Relaxed crystal structures

ReIr2 (I41/amd), relaxed in r2SCAN:
{"group": "I4_1/amd", "origin": 2, "cell": {"a": 3.869, "c": 22.955}, "sites": [["Ir", "8e", 0, 0.25, 0.1231], ["Ir", "8e", 0, 0.25, 0.7912], ["Re", "8e", 0, 0.25, 0.2888]]}

VOs2 (I41/amd), relaxed in r2SCAN:
{"group": "I4_1/amd", "origin": 2, "cell": {"a": 3.79, "c": 23.168}, "sites": [["Os", "8e", 0, 0.25, 0.1264], ["Os", "8e", 0, 0.25, 0.7916], ["V", "8e", 0, 0.25, 0.2961]]}

TaOsIr (I41/amd), relaxed in r2SCAN:
{"group": "I4_1/amd", "origin": 2, "cell": {"a": 3.898, "c": 24.04}, "sites": [["Os", "8e", 0, 0.25, 0.1254], ["Ir", "8e", 0, 0.25, 0.7927], ["Ta", "8e", 0, 0.25, 0.2972]]}

TaReIr (I41/amd), relaxed in r2SCAN:
{"group": "I4_1/amd", "origin": 2, "cell": {"a": 3.919, "c": 24.179}, "sites": [["Re", "8e", 0, 0.25, 0.1262], ["Ir", "8e", 0, 0.25, 0.7921], ["Ta", "8e", 0, 0.25, 0.2958]]}

W2B (I41/amd), relaxed in r2SCAN:
{"group": "I4_1/amd", "origin": 2, "cell": {"a": 3.161, "c": 29.405}, "sites": [["W", "8e", 0, 0.25, 0.5416], ["W", "8e", 0, 0.25, 0.1003], ["B", "8e", 0, 0.25, 0.0174]]}

WOsIr (I41/amd), relaxed in PBEsol:
{"group": "I4_1/amd", "origin": 2, "cell": {"a": 3.869, "c": 23.224}, "sites": [["Os", "8e", 0, 0.25, 0.125], ["Ir", "8e", 0, 0.25, 0.7919], ["W", "8e", 0, 0.25, 0.2945]]}

NbOsIr (I41/amd), relaxed in r2SCAN:
{"group": "I4_1/amd", "origin": 2, "cell": {"a": 3.904, "c": 24.004}, "sites": [["Os", "8e", 0, 0.25, 0.1257], ["Ir", "8e", 0, 0.25, 0.793], ["Nb", "8e", 0, 0.25, 0.2973]]}

TaOsIr (Cmmm), relaxed in r2SCAN:
{"group": "Cmmm", "cell": {"a": 12.028, "b": 3.918, "c": 3.878}, "sites": [["Ta", "4g", 0.345, 0, 0], ["Ir", "4h", 0.1647, 0, 0.5], ["Os", "2a", 0, 0, 0], ["Os", "2c", 0.5, 0, 0.5]]}

TaOsIr (Pnma), relaxed in r2SCAN:
{"group": "Pnma", "cell": {"a": 5.545, "b": 3.931, "c": 8.408}, "sites": [["Ta", "4c", 0.6413, 0.25, 0.6002], ["Ir", "4c", 0.1307, 0.25, 0.5773], ["Os", "4c", 0.1172, 0.25, 0.2529]]}

TaOsIr (Cmcm), relaxed in r2SCAN:
{"group": "Cmcm", "cell": {"a": 2.799, "b": 14.531, "c": 4.494}, "sites": [["Ta", "4c", 0, 0.1068, 0.25], ["Ir", "4c", 0, 0.4382, 0.25], ["Os", "4c", 0, 0.7749, 0.25]]}
